Relaxed structures from a DFT study of these cases:
- an O vacancy with added F near the interface of amorphous HfO2 on amorphous In2O3
- an O vacancy near the interface of amorphous HfO2 on amorphous In2O3

They can include metastable forms and reference structures, such as a clean host or a free molecule. Learned potentials proposed many of the starting structures, and made any amorphous part.

A periodic cell (FHf40In52O157, charge +1), relaxed in HSE06:
250
Lattice="11 0 0 0 11 0 0 0 26.2338" pbc="T T T"
O 7.822 3.625 -0.002
O 10.868 9.502 0.021
Hf 7.719 8.127 0.233
Hf 5.627 5.467 0.333
O 9.522 7.179 0.309
O 5.784 9.462 0.316
O 10.973 4.547 0.409
In 1.813 5.644 0.487
O 3.915 6.411 0.509
O 1.016 0.843 0.604
In 9.807 0.231 0.669
O 7.703 0.888 0.771
O 2.682 3.66 1.005
O 2.731 9.68 1.128
In 4.224 8.274 1.33
In 5.693 0.347 1.421
In 0.722 2.897 1.434
O 3.747 1.279 1.625
O 6.533 7.105 1.6
O 8.645 9.374 1.669
In 10.754 8.29 1.871
O 9.868 1.976 1.96
In 7.894 2.854 2.047
O 1.518 7.146 2.031
O 5.572 4.6 2.124
In 2.08 0.148 2.466
O 6.083 2.013 2.668
In 4.194 3.07 2.694
O 0.923 4.675 2.928
O 0.233 10.084 3.059
O 8.182 4.677 3.186
O 1.292 1.923 3.325
O 4.287 7.498 3.345
In 7.492 9.28 3.332
O 5.622 10.214 3.274
In 6.34 6.037 3.447
In 10.117 5.34 3.608
In 2.369 6.407 3.734
O 10.029 7.423 3.704
In 10.238 1.503 4.007
O 8.21 2.017 4.119
O 3.471 4.515 4.14
O 7.149 7.64 4.433
O 2.666 10.555 4.521
In 6.311 0.966 4.615
In 1.581 3.574 4.641
O 4.329 2.032 4.666
In 4.234 9.051 4.816
O 10.398 3.456 4.94
In 0.783 9.562 5.02
O 7.894 10.466 4.966
O 2.249 8.017 5.199
In 8.096 3.752 5.301
O 6.304 5.095 5.4
O 1.293 5.572 5.538
In 8.906 7.548 5.569
O 10.693 0.45 5.711
O 9.19 5.532 5.705
In 4.75 3.727 5.829
In 3.213 0.865 6.137
O 5.082 10.69 6.141
O 6.665 2.467 6.242
O 1.836 2.519 6.407
O 10.337 8.864 6.437
O 4.603 7.936 6.632
In 8.988 10.535 6.686
In 10.776 4.805 6.852
In 2.606 6.717 6.897
O 4.115 5.218 7.201
In 5.962 6.352 7.211
O 7.591 7.864 7.163
In 0.341 1.568 7.543
O 4.21 2.344 7.488
O 1.877 10.881 7.608
O 9.867 3.116 7.74
In 6.044 1.446 7.947
In 5.707 9.376 7.855
O 1.495 4.947 8.129
O 7.403 10.794 8.077
O 10.12 0.076 8.424
O 1.516 7.643 8.376
O 9.835 5.944 8.537
In 2.977 3.626 8.559
O 7.206 5.154 8.62
In 0.426 9.361 8.553
O 4.704 10.934 8.984
In 8.2 7.216 9.073
O 5.956 7.696 9.096
O 1.547 2.12 9.341
In 9.057 4.011 9.439
In 2.711 0.321 9.583
In 0.656 6.12 9.577
O 9.632 8.785 9.653
O 6.468 2.264 9.785
In 8.633 10.793 10.029
O 4.083 4.343 10.09
In 6.092 4.338 10.194
O 1.465 9.888 10.376
O 10.725 4.488 10.641
O 9.418 1.812 10.682
O 6.689 9.969 10.808
In 5.502 0.711 10.917
In 0.445 2.595 11.076
O 7.989 7.268 11.18
In 5.74 7.939 11.176
O 7.957 4.209 11.273
O 3.646 7.374 11.3
O 3.542 1.116 11.354
O 0.654 7.05 11.388
O 5.852 5.823 11.717
In 9.797 8.2 11.732
O 2.012 4.197 11.897
In 2.075 8.578 11.87
In 3.787 5.37 11.973
O 9.01 10.192 12.094
In 8.19 2.441 12.349
O 6.669 1.089 12.543
In 7.761 5.795 12.735
In 0.437 5.357 12.755
O 0.91 1.616 12.857
In 2.987 2.365 13.015
O 4.567 3.664 13.127
F 10.133 3.733 13.087
O 5.851 8.631 13.186
O 0.232 8.981 13.179
In 7.17 10.2 13.245
O 9.652 6.662 13.285
O 3.129 9.093 13.558
In 10.288 10.793 13.624
O 9.266 1.583 13.975
O 7.257 3.487 14.071
O 4.082 6.059 14.197
O 1.489 3.926 14.412
O 0.991 6.45 14.473
O 3.613 1.067 14.591
O 6.886 5.988 14.588
Hf 0.137 2.557 14.737
Hf 4.518 8.097 14.742
Hf 5.464 4.339 14.787
O 8.959 9.315 14.796
In 2.253 10.454 14.818
Hf 10.548 7.797 14.942
O 6.958 0.328 15.152
O 0.497 0.478 15.198
Hf 2.482 5.479 15.523
Hf 7.942 2.252 15.579
O 9.676 3.621 15.674
O 1.098 8.811 15.708
O 6.171 8.383 15.837
O 3.634 3.867 15.935
O 3.868 9.778 16.045
Hf 4.929 0.653 16.16
O 5.923 2.638 16.194
O 9.349 6.523 16.22
O 3.31 7.226 16.299
Hf 7.224 6.865 16.431
O 9.162 0.955 16.574
Hf 8.182 10.167 16.581
O 0.907 2.392 16.65
O 5.741 5.412 16.683
O 10.173 9.771 17.239
Hf 9.407 4.731 17.296
O 1.742 5.068 17.355
Hf 2.248 8.555 17.364
O 6.247 10.706 17.448
Hf 0.073 0.689 17.503
O 8.011 3.268 17.463
O 3.71 1.208 17.623
Hf 2.581 3.11 17.643
O 7.99 8.405 17.709
O 1.669 10.462 17.829
Hf 6.238 4.044 17.991
O 0.662 7.502 18.131
O 7.686 5.656 18.231
O 4.408 3.476 18.554
O 10.618 4.448 18.792
Hf 9.984 8.625 18.889
O 8.377 10.465 18.888
O 1.508 1.652 18.999
O 10.077 1.558 19.098
Hf 6.535 9.71 19.132
O 3.202 9.037 19.173
Hf 2.95 0.162 19.373
Hf 1.212 5.823 19.355
O 5.869 7.845 19.352
O 2.13 3.89 19.621
O 3.143 6.264 19.584
O 4.97 10.751 19.924
O 9.023 7.221 19.953
Hf 0.244 2.925 20.149
O 6.148 4.485 20.073
Hf 7.15 6.413 20.227
O 10.502 9.938 20.292
Hf 8.915 0.62 20.48
Hf 4.099 3.682 20.521
Hf 4.024 7.679 20.491
O 0.465 7.456 20.61
O 7.201 1.819 20.66
O 3.688 1.717 20.799
O 7.143 10.245 21.113
O 0.295 4.919 21.175
O 1.956 10.739 21.22
O 8.431 5.141 21.314
O 9.591 2.487 21.389
O 5.477 6.675 21.492
Hf 5.622 0.792 21.564
Hf 0.856 9.101 21.747
Hf 9.9 6.539 21.849
Hf 7.445 3.512 21.876
O 1.101 2.47 22.002
O 3.194 4.71 21.986
O 2.781 8.077 22.025
O 7.794 7.585 22.052
O 5.371 2.88 22.167
O 9.303 0.121 22.423
O 10.012 8.519 22.656
Hf 2.475 1.071 22.822
O 4.262 10.948 22.765
Hf 8.034 9.553 22.91
Hf 1.323 4.446 23.002
O 6.445 4.809 23.212
O 0.703 6.48 23.152
Hf 10.231 1.776 23.317
Hf 6.421 6.834 23.378
O 6.779 0.337 23.578
O 8.211 2.805 23.568
Hf 4.43 4.391 23.624
O 6.142 8.857 23.668
O 0.82 0.591 23.831
O 3.001 2.817 23.828
O 1.153 9.038 23.832
O 9.304 6.252 23.936
O 4.513 6.442 23.936
O 10.776 3.642 24.006
Hf 2.599 7.315 23.992
O 2.482 5.22 24.513
Hf 5.011 10.315 24.569
Hf 10.464 7.871 24.697
O 8.576 8.996 24.816
O 3.131 0.445 24.894
O 3.498 8.919 24.941
O 9.36 1.138 25.069
Hf 7.423 1.756 25.126
In 9.409 4.686 25.308
O 6.886 6.571 25.389
O 4.979 3.876 25.515
O 5.47 1.126 25.631
O 1.257 7.341 25.597
Hf 1.756 10.117 25.554
In 3.541 2.251 25.891
